Relaxed surfaces of BiSb7Te12 (C2/m)

Miller indices refer to the conventional cell with roughly a = 15.2 Å, b = 17.5 Å, c = 12.1 Å, beta = 114.7°. A slab's termination, or an adsorbate's site, needn't be the most stable one. Unless it was free, the lattice is the bulk crystal's, which may come from another functional.

A (110) slab (2 Bi, 14 Sb and 24 Te atoms), relaxed in r2SCAN+D4 with the first 16 atoms held:
40
Lattice="11.3852 0 0 -3.252 11.0692 0 0 0 24.4538" pbc="T T F"
Te 4.87 4.775 10.241
Sb 7.298 6.809 10.46
Te -1.697 8.609 10.55
Te 4.073 0.513 11.119
Sb 6.479 2.249 11.31
Te 8.919 4.294 11.565
Bi -0.021 6.347 11.79
Te 2.508 8.11 11.938
Te 8.125 0.055 12.526
Sb 10.546 1.803 12.662
Te 1.619 3.82 12.891
Sb 4.077 5.838 13.121
Te 6.498 7.586 13.257
Te -2.522 10.6 13.845
Bi 3.259 1.294 13.993
Te 5.704 3.346 14.217
Te 3.096 2.081 7.275
Sb 5.471 3.698 7.651
Te 8.018 5.847 7.651
Sb -0.603 7.896 7.99
Te 1.717 9.57 8.03
Te 7.218 1.643 8.58
Te 0.721 5.512 8.699
Sb 9.584 3.823 8.774
Sb 3.362 7.616 9.22
Te 5.791 9.046 9.328
Sb 2.348 2.478 9.921
Te -0.078 0.99 9.963
Sb 8.221 5.67 14.54
Te -0.788 7.198 14.579
Te 1.576 10.057 15.151
Sb 7.208 0.471 15.253
Sb 0.931 4.293 15.678
Te 9.812 2.617 15.76
Te 3.342 6.478 15.845
Sb 11.141 0.226 16.44
Te 5.597 9.581 16.403
Te 2.497 2.295 16.846
Sb 5.081 4.439 16.801
Te 7.431 6.07 17.175

A (40-3) slab (8 Bi, 56 Sb and 96 Te atoms), relaxed in r2SCAN+D4 with the first 40 atoms held:
160
Lattice="17.2078 0 0 -8.6039 24.2586 0 0 0 27.8071" pbc="T T F"
Te 6.392 1.248 13.632
Te 10.816 1.248 13.632
Te -4.306 13.439 13.645
Te 4.306 13.439 13.645
Te 8.604 13.448 13.631
Te 2.144 1.317 13.658
Te 15.064 1.317 13.658
Sb 0 3.436 13.848
Sb 4.305 3.355 13.848
Sb 12.903 3.355 13.848
Te 0 13.45 13.751
Sb 6.44 15.524 13.838
Sb 10.768 15.524 13.838
Bi 8.604 3.387 13.88
Te 2.165 5.725 13.895
Te 6.439 5.743 13.911
Te 10.769 5.743 13.911
Te 15.043 5.725 13.895
Bi 0 8.081 13.927
Sb -2.151 15.53 13.87
Sb 2.151 15.53 13.87
Te -4.302 17.864 13.903
Te 0 17.864 13.903
Te 4.302 17.864 13.903
Te 8.604 17.864 13.903
Sb -2.151 20.197 13.936
Sb 2.151 20.197 13.936
Sb 8.604 8.033 13.959
Sb 4.299 8.114 13.958
Sb 12.909 8.114 13.958
Sb -6.44 20.203 13.969
Sb 6.44 20.203 13.969
Te 6.46 10.152 14.148
Te 10.748 10.152 14.148
Te 0 22.277 14.056
Te -2.212 10.221 14.175
Te 2.212 10.221 14.175
Te -4.306 22.288 14.161
Te 4.306 22.288 14.161
Te 8.604 22.279 14.175
Te 2.135 1.718 7.478
Te 6.411 1.741 7.458
Te 10.797 1.741 7.459
Te 15.073 1.717 7.478
Te -6.372 21.342 7.454
Te 6.374 21.342 7.454
Te -2.115 21.412 7.456
Te 2.117 21.412 7.455
Sb -4.29 23.246 7.647
Sb 4.292 23.246 7.647
Sb 0.001 23.348 7.617
Bi 8.605 23.325 7.642
Sb 0 3.795 7.716
Bi 8.604 3.861 7.69
Sb 4.299 4.003 7.724
Sb 12.909 4.003 7.724
Te -2.153 6.215 7.727
Te 2.152 6.215 7.727
Te 6.382 6.248 7.724
Te 10.825 6.247 7.724
Te -2.219 11.35 10.449
Sb 2.15 1.423 10.525
Sb 6.439 1.434 10.487
Sb 10.767 1.435 10.487
Sb 15.056 1.423 10.524
Te 0 3.797 10.548
Te 4.29 3.822 10.544
Te 12.918 3.822 10.544
Sb 10.759 6.349 10.521
Sb -2.146 6.367 10.495
Sb 2.15 6.367 10.495
Sb 6.454 6.35 10.521
Te 2.214 11.35 10.451
Te 6.478 11.408 10.46
Te 10.725 11.408 10.46
Te -4.285 23.588 10.504
Te -0.001 23.602 10.468
Te 4.284 23.588 10.504
Te 8.604 3.822 10.6
Te 8.603 23.588 10.583
Te 8.606 8.34 10.807
Te 0.001 8.375 10.755
Te 4.317 8.359 10.842
Te 12.892 8.359 10.843
Sb -4.313 13.253 10.771
Bi -0.003 13.327 10.794
Sb 4.307 13.253 10.771
Sb 8.601 13.342 10.764
Te -2.148 15.878 10.834
Te 2.148 15.878 10.835
Te 6.417 15.88 10.787
Te 10.79 15.88 10.788
Bi 8.602 18.024 10.99
Sb -0.002 17.988 11.064
Sb -4.316 18.098 11.07
Sb 4.312 18.098 11.07
Te -6.401 20.338 11.147
Te -2.152 20.291 11.137
Te 2.15 20.291 11.137
Te 6.398 20.338 11.148
Te 0.001 3.31 16.649
Te 4.298 3.298 16.653
Te 12.913 3.298 16.653
Sb 6.456 5.541 16.75
Sb 10.757 5.541 16.75
Sb 2.158 5.565 16.733
Sb 15.054 5.564 16.733
Te 8.605 3.313 16.787
Te 6.401 15.188 16.911
Te 10.806 15.188 16.912
Te 0 7.698 17.018
Te 4.304 7.708 16.973
Te 8.604 7.697 16.953
Te 12.905 7.708 16.973
Sb -2.156 10.272 17.048
Sb 2.162 10.271 17.049
Sb 6.452 10.289 17.024
Sb 10.761 10.289 17.024
Te -2.135 15.22 16.973
Te 2.133 15.22 16.973
Te -2.168 19.771 17.249
Te 2.169 19.771 17.249
Bi 0.001 22.17 17.249
Te 2.138 0 17.309
Te 15.073 0 17.309
Te 6.396 0.07 17.296
Te 10.814 0.07 17.296
Te 8.606 12.184 17.32
Sb -4.295 17.191 17.285
Sb -0.001 17.248 17.295
Sb 4.291 17.19 17.285
Bi 8.602 17.274 17.288
Te -6.442 19.771 17.265
Te 6.443 19.771 17.265
Sb 8.605 22.13 17.32
Sb -4.295 22.2 17.31
Sb 4.298 22.199 17.31
Te 0.002 12.15 17.4
Te -4.3 12.164 17.383
Te 4.304 12.164 17.382
Te -4.308 17.348 20.056
Te 4.311 17.348 20.056
Te 0.001 17.379 20.065
Sb -6.46 19.656 20.099
Sb -2.159 19.687 20.077
Sb 2.16 19.688 20.077
Sb 6.461 19.656 20.1
Sb 2.149 0.268 20.166
Sb 6.436 0.258 20.163
Sb 10.771 0.258 20.163
Sb 15.058 0.268 20.167
Te 8.605 17.408 20.174
Te 0 2.158 20.347
Te -4.297 21.841 20.323
Te 4.299 21.841 20.323
Te 8.604 21.812 20.34
Te 8.604 2.117 20.427
Te 4.291 2.155 20.38
Te 12.917 2.156 20.379
Te 0.001 21.82 20.354

A (12-1) slab (8 Bi, 56 Sb and 96 Te atoms), relaxed in r2SCAN+D4:
160
Lattice="14.4009 0 0 -6.1994 27.5909 0 0 0 27.3621" pbc="T T F"
Sb 9.451 1.688 7.749
Bi -0.914 15.413 7.738
Sb 5.786 25.804 7.739
Sb 6.873 5.132 7.771
Sb 4.281 8.565 7.784
Sb 1.705 11.976 7.805
Sb -3.469 18.915 7.786
Sb 8.368 22.328 7.752
Te 11.199 10.917 8.032
Te 8.502 14.527 8.018
Te 4.449 0.624 8.08
Te 1.915 4.074 8.066
Te -0.649 7.517 8.066
Te 5.958 17.911 8.054
Te 3.335 21.299 8.058
Te 0.797 24.772 8.067
Te 11.58 3.275 8.517
Te 9.011 6.719 8.52
Te 6.421 10.161 8.505
Te 3.826 13.599 8.525
Te 1.276 17.052 8.532
Te -1.312 20.482 8.517
Te -3.874 23.907 8.466
Te 7.91 27.423 8.463
Te 6.279 23.478 9.418
Te 7.391 2.824 9.464
Te 4.818 6.275 9.488
Te 2.247 9.693 9.524
Te -0.338 13.099 9.529
Te -2.983 16.632 9.516
Te 8.891 20.064 9.505
Te 3.739 26.976 9.455
Sb 2.573 1.899 9.822
Sb 0.022 5.341 9.799
Sb 11.862 8.794 9.799
Bi 9.205 12.242 9.81
Sb 6.656 15.745 9.786
Sb 4.069 19.154 9.807
Sb 1.48 22.614 9.808
Sb -1.08 26.05 9.834
Sb 12.209 1.068 10.627
Sb 9.653 4.517 10.624
Sb 7.088 7.961 10.635
Sb 4.516 11.412 10.642
Sb 1.91 14.849 10.629
Sb -0.686 18.281 10.624
Sb -3.222 21.749 10.643
Bi 8.605 25.21 10.622
Te 3.318 24.019 11.548
Te 4.401 3.277 11.587
Te 1.834 6.718 11.589
Te -0.727 10.165 11.604
Te 11.107 13.655 11.633
Te 8.482 17.085 11.604
Te 5.941 20.493 11.555
Te 0.772 27.422 11.587
Te -0.032 2.646 11.948
Te 11.835 6.078 11.932
Te 9.238 9.594 11.919
Te 6.661 13.017 11.942
Te 1.466 19.895 11.946
Te 4.048 16.452 11.962
Te -1.083 23.363 11.958
Te -3.623 26.832 11.983
Te 7.457 5.561 12.438
Te 10.084 2.153 12.48
Te 4.955 9.057 12.495
Te 2.365 12.48 12.496
Te -0.234 15.937 12.495
Te -2.798 19.395 12.499
Te 9.062 22.8 12.533
Te 6.398 26.317 12.515
Sb 4.855 0.916 13.498
Sb 2.238 4.36 13.495
Sb -0.325 7.806 13.503
Sb 11.511 11.254 13.529
Sb 8.965 14.695 13.485
Sb 6.329 18.123 13.518
Bi 3.763 21.632 13.476
Sb 1.17 25.06 13.53
Sb 12.181 3.682 13.832
Sb 7.022 10.619 13.845
Sb 1.841 17.488 13.833
Sb 0.295 0.235 13.864
Bi 9.589 7.11 13.886
Sb 4.386 14.048 13.877
Sb -0.724 20.936 13.859
Sb -3.287 24.382 13.867
Te 6.954 2.425 14.847
Te 4.289 5.942 14.829
Te 1.749 9.347 14.863
Te -0.816 12.805 14.867
Te -3.414 16.262 14.866
Te 8.396 19.685 14.867
Te 5.895 23.181 14.925
Te 3.268 26.589 14.882
Te 2.574 1.91 15.379
Te 0.034 5.38 15.405
Te 11.885 8.847 15.416
Te 9.304 12.291 15.4
Te 6.691 15.725 15.42
Te 4.114 19.148 15.443
Te 1.516 22.664 15.43
Te -1.018 26.097 15.414
Te 2.245 15.088 15.729
Te 12.58 1.321 15.775
Te 10.033 4.723 15.814
Te 7.411 8.249 15.807
Te 4.869 11.657 15.758
Te -0.322 18.577 15.758
Te -2.884 22.024 15.773
Te -5.45 25.466 15.775
Sb 7.342 0.083 16.735
Bi 4.747 3.532 16.74
Sb 2.173 6.993 16.719
Sb -0.364 10.462 16.738
Sb -2.96 13.893 16.733
Sb 8.835 17.33 16.72
Sb 6.263 20.781 16.727
Sb 3.699 24.226 16.739
Sb 0.03 2.692 17.528
Sb -3.622 26.843 17.54
Sb 11.872 6.128 17.554
Sb 9.282 9.588 17.555
Sb 6.695 12.997 17.576
Bi 4.146 16.5 17.552
Sb 1.489 19.948 17.563
Sb -1.072 23.401 17.563
Te 1.934 12.11 17.846
Te -0.711 15.643 17.833
Te -3.297 19.049 17.838
Te 9.612 1.766 17.908
Te 7.072 5.264 17.945
Te 4.46 8.679 17.857
Te 8.534 22.467 17.874
Te 5.96 25.919 17.898
Te 0.263 8.26 18.845
Te -2.325 11.69 18.83
Te 9.525 15.143 18.837
Te 4.341 22.023 18.842
Te 1.772 25.467 18.845
Te 5.442 1.319 18.899
Te 2.824 4.835 18.896
Te 6.931 18.581 18.857
Te 0.701 0.527 19.282
Te 12.555 3.97 19.295
Te 10.016 7.444 19.305
Te 7.394 10.831 19.308
Te 4.849 14.215 19.344
Te 2.152 17.825 19.33
Te -0.4 21.225 19.296
Te -2.964 24.668 19.296
Sb 7.566 2.938 19.623
Sb 4.984 6.414 19.61
Sb 2.42 9.827 19.576
Bi -0.135 13.329 19.624
Sb -2.754 16.767 19.558
Sb 9.071 20.177 19.578
Sb 6.478 23.61 19.591
Sb 3.9 27.054 19.613

A (021) slab (4 Bi, 28 Sb and 48 Te atoms), relaxed in r2SCAN+D4 with the first 30 atoms held:
80
Lattice="13.736 0 0 -2.704 14.6652 0 0 0 27.5264" pbc="T T F"
Te 0 0 11.3
Te -1.352 7.333 11.3
Sb 10.655 0.709 11.71
Sb 9.308 8.011 11.692
Te 3.983 1.949 11.959
Te 2.544 9.325 11.982
Te 7.813 1.44 12.278
Te 6.456 8.772 12.284
Sb -0.331 10.065 12.539
Bi 1.065 2.743 12.576
Te 11.699 3.427 12.967
Te 10.357 10.738 12.971
Sb 8.606 4.133 13.336
Sb 7.258 11.467 13.33
Te 0.517 12.719 13.626
Te 1.896 5.497 13.664
Te 5.782 4.901 13.863
Te 4.433 12.175 13.944
Sb -0.971 6.157 14.223
Sb -2.334 13.457 14.226
Te 9.689 6.836 14.616
Te 8.338 14.168 14.616
Sb 7.965 0.181 15.009
Sb 6.625 7.548 15.006
Te -0.142 8.83 15.288
Te 1.213 1.438 15.369
Te 5.099 0.842 15.569
Te 3.773 8.285 15.607
Sb 12.124 2.205 15.897
Sb 10.768 9.537 15.902
Te 9.762 13.185 7.338
Te 11.156 5.732 7.424
Te 3.087 0.429 7.955
Sb 4.482 7.264 7.966
Te 1.717 7.783 7.957
Sb 3.147 14.576 7.982
Sb 13.268 0.887 8.566
Sb 11.904 8.175 8.566
Te 6.641 2.484 8.716
Te 5.289 9.819 8.752
Te 10.576 1.884 8.927
Te 9.178 9.089 8.899
Sb 3.874 3.046 9.346
Sb 2.511 10.392 9.348
Te 0.754 3.926 9.629
Te -0.583 11.224 9.642
Bi 10.068 11.829 9.938
Sb 11.477 4.512 9.979
Te 4.603 5.905 10.492
Te 3.246 13.224 10.522
Te 8.533 5.287 10.691
Te 7.112 12.663 10.698
Sb 1.729 6.499 10.83
Sb 0.38 13.803 10.821
Te 7.681 10.301 16.42
Te 9.053 2.918 16.489
Bi 5.921 3.736 16.754
Sb 4.633 11.125 16.791
Te -0.837 4.959 16.891
Te -2.192 12.266 16.898
Te 2.983 4.375 17.148
Te 1.726 11.682 17.084
Sb 10.038 5.738 17.622
Sb 8.67 13.064 17.668
Te 6.962 6.385 17.931
Te 5.592 13.704 17.914
Sb 3.863 7.195 18.231
Sb 2.485 14.477 18.23
Te 12.284 1.09 18.664
Te 10.963 8.385 18.65
Te 1.085 7.773 18.84
Te 2.416 0.391 18.868
Sb 9.596 2.059 19.145
Bi 8.15 9.342 19.139
Te 5.94 2.458 19.642
Sb 3.169 2.958 19.65
Te 4.635 9.844 19.632
Sb 1.853 10.331 19.61
Te 10.388 4.54 20.188
Te 8.991 11.919 20.231

A (131) slab (6 Bi, 42 Sb and 72 Te atoms), relaxed in r2SCAN+D4 with the first 46 atoms held:
120
Lattice="13.736 0 0 4.2907 22.0266 0 0 0 28.3553" pbc="T T F"
Te 3.773 9.197 11.646
Te 7.67 11.284 11.674
Sb 4.622 12.056 11.883
Sb 8.718 14.269 12.072
Te 15.483 12.929 12.191
Te 5.643 15.034 12.242
Te 9.538 17.14 12.293
Sb 16.303 15.799 12.412
Sb 6.664 18.013 12.601
Te 13.45 16.703 12.747
Te 17.351 18.785 12.81
Te 7.512 20.871 12.838
Sb 14.253 19.588 12.933
Sb 4.661 21.755 13.189
Te 11.042 0.525 13.346
Te 11.428 20.448 13.306
Sb 7.965 1.29 13.516
Te 1.213 2.597 13.481
Sb 12.124 3.487 13.753
Te 5.099 2.088 13.851
Te 9.032 4.272 13.892
Te 12.918 6.374 13.951
Bi 5.93 5.042 14.059
Sb 10.076 7.243 14.272
Te 3.011 5.985 14.408
Te 6.995 8.042 14.45
Te 10.978 10.1 14.492
Sb 3.914 8.841 14.628
Bi 8.059 11.042 14.841
Te 14.807 9.71 14.949
Te 4.958 11.812 15.007
Te 8.89 13.996 15.049
Sb 15.601 12.597 15.147
Te 12.777 13.487 15.419
Sb 6.024 14.794 15.384
Te 16.684 15.559 15.554
Te 6.853 17.663 15.594
Sb 13.619 16.355 15.711
Sb 4.027 18.523 15.966
Te 10.768 17.239 16.062
Te 14.665 19.326 16.09
Te 4.83 21.408 16.153
Sb 11.616 20.098 16.299
Sb 11.422 0.285 16.488
Te 8.347 1.05 16.658
Te 12.242 3.155 16.709
Te 10.371 0.99 7.393
Sb 11.152 3.694 7.655
Te 12.501 6.94 7.822
Te 8.58 4.837 7.874
Sb 9.812 7.72 8.171
Te 10.657 10.721 8.307
Te 6.405 8.641 8.432
Sb 13.422 10.253 8.393
Te 14.237 12.968 8.532
Sb 7.2 11.484 8.832
Te 4.497 12.363 8.96
Sb 11.621 13.965 9.009
Te 8.365 14.482 8.968
Te 12.354 16.699 9.141
Sb 5.6 15.378 9.372
Te 6.375 18.218 9.449
Sb 9.655 17.598 9.458
Te 16.22 16.097 9.586
Te 10.319 20.388 9.606
Bi 17.211 19.025 9.871
Sb 7.661 21.339 9.988
Te 4.297 22.019 10.018
Te 4.081 2.044 10.081
Te 14.129 19.911 10.064
Sb 10.819 0.619 10.166
Te 1.954 5.879 10.435
Bi 1.331 3.005 10.507
Te 11.713 3.707 10.472
Te 7.818 1.621 10.663
Sb 12.956 6.638 10.725
Sb 8.636 4.405 10.836
Te 5.791 5.384 11.029
Te 9.721 7.503 11.027
Sb 6.582 8.184 11.185
Te 13.605 9.588 11.199
Sb 10.786 10.425 11.507
Te 11.555 13.371 11.824
Te 8.748 20.98 16.518
Sb 5.233 1.85 16.843
Te 2.41 2.756 17.147
Sb 9.419 4.148 17.149
Te 10.218 6.946 17.203
Te 6.298 4.824 17.33
Sb 7.337 7.922 17.522
Sb 3.094 5.712 17.591
Sb 14.629 9.264 17.836
Te 8.211 10.696 17.8
Te 14.074 6.508 17.874
Te 4.318 8.641 17.869
Te 11.978 10.13 18.238
Sb 5.302 11.729 18.201
Te 16.002 12.362 18.291
Te 6.125 14.488 18.255
Bi 12.703 12.999 18.353
Sb 3.004 15.2 18.419
Te 9.944 14.003 18.789
Te 4.127 18.169 18.769
Te 13.962 16.056 18.893
Sb 10.657 16.747 18.899
Bi 14.826 19.005 19.022
Te 7.971 17.67 19.225
Sb 8.669 20.41 19.344
Te 11.508 0.013 19.427
Te 11.915 19.92 19.392
Sb 8.756 0.842 19.497
Te 6.031 21.395 19.79
Sb 2.576 2.071 19.944
Te 9.598 3.724 19.898
Te 5.351 1.611 20.052
Sb 6.189 4.609 20.194
Te 3.511 5.407 20.517
Te 7.422 7.488 20.48
Sb 4.847 8.633 20.69
Te 5.597 11.35 20.984

A (241) slab (8 Bi, 56 Sb and 96 Te atoms), relaxed in r2SCAN+D4 with the first 80 atoms held:
160
Lattice="13.736 0 0 -2.4506 30.3912 0 0 0 24.6078" pbc="T T F"
Te 8.021 6.638 10.446
Te 5.933 10.574 10.431
Te 3.895 14.281 10.438
Te 1.872 18.067 10.446
Te -0.16 21.882 10.448
Te 11.549 25.653 10.445
Te 9.961 2.873 10.452
Te 9.541 29.459 10.537
Sb 7.118 3.779 10.644
Sb 3.066 11.412 10.646
Sb -0.98 19.01 10.646
Sb 10.701 22.79 10.626
Te 6.074 0.785 10.7
Te 4.037 4.596 10.704
Bi 5.102 7.621 10.654
Te 2 8.407 10.707
Sb 12.644 9.204 10.731
Te -0.01 12.194 10.704
Sb 10.662 13.004 10.744
Sb 1.07 15.186 10.681
Te 11.707 15.998 10.686
Te 9.68 19.792 10.704
Te 7.653 23.585 10.721
Sb 4.554 24.398 10.726
Sb 8.698 26.579 10.664
Te 5.634 27.389 10.703
Sb 6.716 30.38 10.676
Bi 2.973 1.571 10.753
Sb 0.956 5.413 10.763
Sb 8.659 16.793 10.782
Sb 6.604 20.573 10.761
Sb 2.558 28.171 10.761
Te 9.819 10.124 10.871
Te 0.054 2.554 10.961
Te 11.85 6.318 10.955
Te 7.811 13.93 10.962
Te 5.784 17.701 10.959
Te 3.752 21.516 10.961
Te 1.729 25.302 10.969
Te -0.309 29.009 10.976
Te 9.285 0.089 13.649
Te 7.259 3.86 13.645
Te 1.279 15.236 13.647
Te -0.808 19.172 13.631
Te 10.89 22.879 13.639
Te 8.867 26.666 13.647
Te 5.25 7.667 13.737
Te 3.219 11.472 13.653
Sb 6.41 0.998 13.826
Sb 0.377 12.378 13.845
Sb 10.061 20.01 13.847
Sb 6.014 27.608 13.847
Te 3.362 1.792 13.922
Sb 0.264 2.605 13.927
Sb 4.407 4.786 13.864
Te 1.343 5.596 13.904
Sb 2.426 8.587 13.877
Te -0.667 9.383 13.901
Te 11.032 13.194 13.904
Bi 12.097 16.219 13.855
Te 8.995 17.005 13.908
Sb 5.902 17.802 13.932
Te 6.985 20.792 13.905
Sb 3.921 21.603 13.944
Sb 8.064 23.784 13.882
Te 4.966 24.597 13.887
Te 2.939 28.39 13.904
Sb 12.003 6.378 13.962
Bi 9.967 10.169 13.954
Sb 7.951 14.011 13.964
Sb 1.918 25.391 13.982
Sb -0.137 29.172 13.961
Te 3.078 18.722 14.071
Te 11.174 3.509 14.17
Te 9.136 7.217 14.177
Te 7.049 11.153 14.162
Te 5.109 14.917 14.156
Te 1.069 22.528 14.163
Te -0.957 26.3 14.16
Te 10.746 30.114 14.162
Te 12.834 2.058 7.405
Te 10.805 5.783 7.398
Te 8.744 9.546 7.355
Te 6.739 13.371 7.392
Te 4.725 17.141 7.414
Te 2.73 20.945 7.439
Te 0.685 24.732 7.421
Te -1.279 28.488 7.41
Te 4.778 7.431 7.512
Te -1.295 18.812 7.545
Te 10.446 22.582 7.529
Te 8.396 26.464 7.52
Te 6.384 30.223 7.545
Sb 10.16 3.004 7.579
Te 6.779 3.62 7.552
Sb 8.092 6.753 7.579
Sb 6.064 10.578 7.564
Te 2.747 11.231 7.554
Sb 4.038 14.348 7.566
Te 0.722 15.027 7.551
Sb 2.042 18.156 7.582
Sb 0.025 21.942 7.583
Sb -2.004 25.741 7.576
Bi 9.665 29.549 7.579
Sb 5.869 0.734 7.813
Te 2.951 1.562 7.811
Sb 3.947 4.54 7.812
Sb 1.868 8.323 7.831
Sb -0.101 12.163 7.82
Sb 11.577 15.924 7.797
Sb 9.595 19.71 7.817
Bi 7.478 23.477 7.777
Sb 5.548 27.391 7.814
Te 0.915 5.388 7.937
Te 12.63 9.168 7.913
Te 10.607 12.983 7.922
Te 8.588 16.751 7.95
Te 6.546 20.493 7.919
Te 4.467 24.382 7.901
Te 2.516 28.167 7.934
Te 6.481 1.039 16.658
Te 4.463 4.807 16.686
Te 2.44 8.623 16.695
Te 0.419 12.402 16.671
Te 10.103 20.015 16.674
Te 8.152 23.799 16.706
Te 6.072 27.689 16.689
Sb 3.493 1.866 16.811
Sb 1.434 5.627 16.788
Sb -0.534 9.467 16.776
Sb 11.122 13.25 16.796
Te 12.118 16.228 16.796
Sb 9.2 17.057 16.795
Sb 7.071 20.79 16.794
Bi 5.141 24.704 16.831
Sb 3.023 28.472 16.79
Sb 11.031 3.443 17.042
Sb 9.005 7.212 17.044
Sb 6.977 11.037 17.028
Sb 4.909 14.786 17.029
Bi 2.953 18.633 17.029
Sb 0.887 22.441 17.032
Sb -1.142 26.24 17.024
Sb 10.577 30.025 17.026
Te 0.611 2.763 17.057
Te 12.322 6.559 17.054
Te 10.292 10.359 17.096
Te 8.29 14.171 17.056
Te 6.234 17.958 17.063
Te 4.222 21.718 17.087
Te 2.173 25.599 17.079
Te 0.177 29.369 17.063
Te 10.344 0.65 17.194
Te 8.33 4.419 17.216
Te 4.264 12.008 17.21
Te 2.235 15.732 17.203
Te 0.162 19.693 17.198
Te -1.802 23.449 17.187
Te 9.889 27.237 17.168
Te 6.325 8.244 17.253

A (151) slab (8 Bi, 56 Sb and 96 Te atoms), relaxed in r2SCAN+D4 with the first 58 atoms held:
160
Lattice="22.0305 0 0 -10.7802 19.6817 0 0 0 27.2275" pbc="T T F"
Te -0.42 3.526 11.509
Te 0.715 11.371 11.46
Te 9.742 15.286 11.524
Bi -0.498 14.193 11.605
Te 10.303 5.467 11.762
Sb -1.449 6.514 11.773
Te -1.53 17.218 11.878
Sb 9.17 8.24 11.983
Te -2.582 9.287 11.994
Bi 8.219 0.561 12.151
Te 8.14 11.228 12.247
Te 9.229 19.149 12.232
Te 7.005 3.383 12.296
Sb 18.814 2.217 12.359
Sb 7.107 14.232 12.53
Te 17.821 5.225 12.648
Te -3.205 13.129 12.641
Te 5.941 16.985 12.686
Sb -4.301 15.923 12.777
Sb 16.83 8.234 12.931
Te 6.551 7.173 13.003
Te -5.331 18.911 13.042
Te 15.629 10.98 13.072
Sb 5.417 9.936 13.168
Sb 4.427 2.239 13.3
Te 16.234 1.15 13.393
Te 3.267 4.995 13.444
Te 4.36 12.913 13.419
Sb 15.074 3.906 13.538
Sb 3.303 15.89 13.669
Te 14.052 6.916 13.795
Te -6.909 14.847 13.766
Te 2.169 18.653 13.834
Sb -8.109 17.593 13.906
Sb 13.021 9.904 14.061
Te 1.68 0.92 14.189
Te 2.779 8.842 14.151
Te 11.925 12.697 14.197
Sb 1.614 11.595 14.308
Te 12.495 2.762 14.542
Sb 0.687 3.928 14.478
Te -0.508 6.677 14.605
Te 0.58 14.598 14.591
Bi 11.282 5.584 14.687
Te 11.303 16.539 14.843
Sb -0.449 17.587 14.854
Te 10.25 8.609 14.959
Te 9.198 0.678 15.076
Sb 10.17 19.313 15.065
Bi 9.219 11.633 15.232
Te 19.92 2.619 15.328
Te -1.022 10.541 15.314
Sb -2.217 13.29 15.441
Te 8.005 14.456 15.377
Sb 18.887 5.623 15.611
Te 8.575 4.52 15.722
Te -3.21 16.298 15.73
Te -4.309 8.376 15.768
Te -7.349 18.154 7.396
Sb 2.354 1.158 7.628
Te 1.388 4.419 7.584
Te 2.596 12.314 7.736
Sb 1.419 14.859 7.948
Te 0.323 18.174 8.033
Te 12.176 6.333 8.061
Sb 0.05 7.633 8.108
Te -0.928 10.279 8.122
Sb 10.964 8.87 8.316
Te 21.808 0.319 8.443
Te 9.965 12.203 8.412
Sb 9.79 1.678 8.479
Te 8.702 4.325 8.519
Bi -1.178 3.322 8.661
Te -2.382 6.277 8.651
Te -1.235 14.15 8.675
Sb 8.677 15.379 8.857
Te 7.619 18.038 8.922
Te 7.397 0.303 9.027
Sb -2.099 17.189 9.011
Te 8.342 8.168 9.193
Bi -3.531 9.432 9.174
Te -4.71 12.121 9.211
Sb 7.54 11.256 9.371
Te 6.279 14.015 9.366
Sb 6.208 3.501 9.488
Te 4.909 5.972 9.457
Te 17.92 2.159 9.679
Sb 16.764 5.046 9.949
Sb 5.133 17.185 9.901
Te 15.732 7.813 10.043
Te -5.165 15.707 10.019
Sb -6.462 18.215 10.024
Te 3.857 19.671 9.952
Te 3.346 1.745 10.227
Sb 2.407 4.788 10.304
Sb 14.879 11.163 10.257
Te 13.548 13.646 10.266
Te 4.499 9.701 10.458
Sb 3.276 12.27 10.499
Te 2.281 15.459 10.649
Te 14.233 3.805 10.682
Sb 12.977 6.507 10.792
Te 1.149 7.54 10.767
Sb 1.369 18.531 10.812
Te 11.929 9.473 10.934
Te 10.94 1.622 11.117
Sb 11.055 12.572 11.194
Te -9.051 17.416 11.168
Sb 0.66 0.547 11.344
Sb -4.248 19.305 15.9
Te 5.406 2.417 16.042
Te 7.528 18.257 16.047
Sb 7.331 7.26 16.068
Te 6.459 10.352 16.3
Te -4.781 12.244 16.436
Sb 5.315 13.293 16.429
Sb 17.063 1.307 16.453
Te 4.154 16.03 16.533
Te 16.153 4.384 16.56
Sb 15.125 7.52 16.721
Te 13.94 10.112 16.766
Sb -6.069 14.996 16.844
Te 4.822 6.223 16.967
Sb 3.508 8.735 16.961
Te -6.991 18.054 16.998
Sb 2.844 1.592 17.2
Te 1.552 4.122 17.244
Te 2.657 12.028 17.178
Te 14.565 0.128 17.276
Sb 13.31 2.625 17.329
Sb 1.611 14.895 17.309
Te 0.467 17.655 17.527
Bi 12.161 16.333 17.721
Te 12.112 5.814 17.838
Sb 10.838 8.625 17.83
Te 13.542 13.785 17.771
Te 1.013 7.797 17.969
Sb -0.114 10.4 18.044
Te 10.034 11.657 18.147
Bi 20.56 2.667 18.225
Te 11.031 19.472 18.223
Te 10.832 1.817 18.365
Sb 9.714 4.452 18.371
Te -2.36 5.746 18.432
Te -1.293 13.578 18.547
Sb -2.527 16.404 18.545
Te 9.569 15.462 18.67
Sb 8.595 18.142 18.719
Te 8.439 7.623 18.823
Te -3.4 19.434 18.775
Sb 7.383 10.971 18.942
Te -2.621 9.561 19.061
Sb -3.685 12.192 19.102
Te 18.035 1.646 19.23
Sb 17.032 4.983 19.237
Te 6.158 13.492 19.157
Te 15.862 7.533 19.474
Te -4.977 15.387 19.586
Sb -5.981 18.641 19.591
Te 3.723 1.644 19.829
